Relaxed surfaces of Hf2CoIn (Fm-3m)

Miller indices refer to the conventional cell with roughly a = 6.6 Å. A slab's termination, or an adsorbate's site, needn't be the most stable one. Unless it was free, the lattice is the bulk crystal's, which may come from another functional.

A (111) slab (4 Co, 8 Hf and 4 In atoms, net moment 0.9 μB), relaxed in r2SCAN with the first 6 atoms held:
16
Lattice="4.7429 0 0 -2.3714 4.1074 0 0 0 29.4824" pbc="T T F"
Hf 0 2.738 12.332
In 0 0 13.294
Hf 2.371 1.369 14.257
Co 0 2.738 15.226
Hf 0 0 16.194
In 2.371 1.369 17.157
In 0 2.738 7.93
Co 0 0 8.195
Hf 2.371 1.369 8.872
Hf 0 0 10.44
Co 2.371 1.369 11.575
Hf 0 2.738 18.336
Co 0 0 18.886
Hf 2.371 1.369 20.049
Hf 0 0 21.433
In 0 2.738 21.538

A (331) slab (16 Co, 32 Hf and 16 In atoms, net moment 1 μB), relaxed in r2SCAN with the first 22 atoms held:
64
Lattice="9.4857 0 0 2.3714 10.3223 0 0 0 27.2967" pbc="T T F"
Hf 2.371 2.708 11.729
Hf 7.114 2.708 11.729
Co 4.743 1.075 12.111
Co 9.486 1.075 12.111
Hf 4.743 9.764 12.493
Hf 9.486 9.764 12.493
In 2.371 8.136 12.88
In 7.114 8.136 12.88
Hf 4.743 6.507 13.266
Hf 9.486 6.507 13.266
Co 2.371 4.874 13.648
Co 7.114 4.874 13.648
Hf 4.743 3.241 14.031
Hf 9.486 3.241 14.031
In 2.371 1.613 14.417
In 7.114 1.613 14.417
Hf 2.371 10.306 14.803
Hf 7.114 10.306 14.803
Co 4.743 8.673 15.185
Co 9.486 8.673 15.185
Hf 2.371 7.04 15.568
Hf 7.114 7.04 15.568
In 2.375 5.743 7.419
In 7.111 7.238 7.877
Co 2.377 10.101 8.149
Hf 4.126 8.062 8.371
Hf 10.1 8.074 8.366
Hf 5.029 5.235 8.617
Hf 9.208 5.237 8.61
In 7.058 0.621 9.135
In 2.432 0.584 9.183
Co 2.359 3.784 9.384
Hf 9.508 2.219 9.497
Co 7.125 3.796 9.46
Hf 4.722 2.244 9.571
Hf 7.137 9.307 10.147
Hf 2.36 9.456 10.362
Hf 2.363 6.208 10.507
Co 4.846 7.611 10.791
Co 9.385 7.614 10.79
Hf 7.12 5.995 10.915
In 9.578 4.425 11.368
In 4.644 4.451 11.384
In 4.841 5.298 15.912
In 9.393 5.324 15.928
Hf 2.365 3.754 16.381
Co 4.64 2.137 16.506
Co 9.587 2.134 16.506
Hf 7.123 3.541 16.789
Hf 7.126 0.292 16.935
Hf 2.349 0.441 17.15
Hf 4.763 7.504 17.725
Co 2.361 5.952 17.837
Hf 9.463 7.529 17.8
Co 7.127 5.964 17.912
In 7.054 9.164 18.114
In 2.428 9.127 18.161
Hf 4.457 4.514 18.68
Hf 9.763 4.511 18.687
Hf 5.36 1.686 18.926
Hf 8.871 1.674 18.93
Co 9.48 9.97 19.148
In 2.374 2.51 19.42
In 7.111 4.005 19.878

A (110) slab (10 Co, 20 Hf and 10 In atoms), relaxed in r2SCAN with the first 8 atoms held:
40
Lattice="8.1965 0 0 -2.7444 7.7429 0 0 0 24.4857" pbc="T T F"
Co 4.098 0 12.243
Hf 6.826 0.967 12.243
In 1.363 1.936 12.243
Hf 4.097 2.905 12.243
Co -1.372 3.871 12.243
Hf 1.356 4.838 12.243
In 4.089 5.807 12.243
Hf -1.374 6.776 12.243
In 1.363 1.936 6.925
In 4.089 5.807 6.925
Hf 6.827 0.965 7.569
Hf 4.095 2.907 7.569
Hf 1.357 4.836 7.569
Hf -1.375 6.778 7.569
Co 4.098 0 7.91
Co -1.372 3.871 7.91
Co 0 0 9.842
Hf 2.678 1.002 9.781
Hf 0.048 2.87 9.781
Co 2.726 3.871 9.842
Hf 5.405 4.873 9.781
Hf 2.774 6.741 9.781
In 5.461 1.936 9.927
In -0.009 5.807 9.927
Co 0 0 14.644
In 5.461 1.936 14.559
Co 2.726 3.871 14.644
In -0.009 5.807 14.559
Hf 2.678 1.002 14.705
Hf 0.048 2.87 14.705
Hf 5.405 4.873 14.705
Hf 2.774 6.741 14.705
Co 4.098 0 16.575
Co -1.372 3.871 16.575
Hf 6.827 0.965 16.917
Hf 4.095 2.907 16.917
Hf 1.357 4.836 16.917
Hf -1.375 6.778 16.917
In 1.363 1.936 17.561
In 4.089 5.807 17.561

A (210) slab (14 Co, 28 Hf and 14 In atoms), relaxed in r2SCAN with the first 20 atoms held:
56
Lattice="8.1965 0 0 2.7444 12.2446 0 0 0 25.4986" pbc="T T F"
In 1.363 0.613 11.25
Co 8.197 3.674 11.25
In 6.834 6.735 11.25
Co 5.47 9.797 11.25
Hf 6.826 1.226 12
Hf 5.469 4.286 11.999
Hf 4.1 7.348 12
Hf 2.743 10.408 11.999
Co 4.098 1.837 12.749
In 2.735 4.898 12.749
Co 9.569 7.959 12.749
In 8.206 11.021 12.749
Hf 1.371 2.448 13.498
Hf 8.198 5.511 13.5
Hf 6.841 8.571 13.498
Hf 5.472 11.633 13.5
Co 0 0 14.249
In 6.834 3.061 14.249
Co 5.47 6.122 14.249
In 4.107 9.183 14.249
In 8.906 5.231 7.354
In 6.18 11.354 7.354
Hf 3.379 3.953 8.077
Hf 8.85 10.076 8.077
Co 2.774 1.271 8.788
Co 8.244 7.393 8.788
In 5.66 1.882 8.996
Hf 8.718 2.492 9
In 2.934 8.004 8.996
Hf 5.992 8.615 9
Hf 6.557 4.819 9.113
Hf 3.831 10.942 9.113
Co 4.165 5.369 10.047
Co 9.635 11.492 10.047
Hf 1.387 5.752 10.259
Hf 6.857 11.874 10.259
Hf 3.08 2.887 10.671
Hf 8.551 9.009 10.671
Hf 5.116 0.787 14.828
Hf 2.39 6.909 14.828
Hf 4.084 4.045 15.239
Hf 9.554 10.167 15.239
Co 1.306 4.427 15.452
Co 6.776 10.55 15.452
Hf 7.11 4.977 16.385
Hf 4.384 11.1 16.385
Hf 7.675 1.182 16.498
In 2.536 1.792 16.502
Hf 4.949 7.304 16.498
In 8.007 7.914 16.502
Co 5.423 2.404 16.71
Co 2.696 8.526 16.71
Hf 2.091 5.843 17.422
Hf 7.562 11.966 17.422
In 4.761 4.565 18.144
In 10.231 10.688 18.144
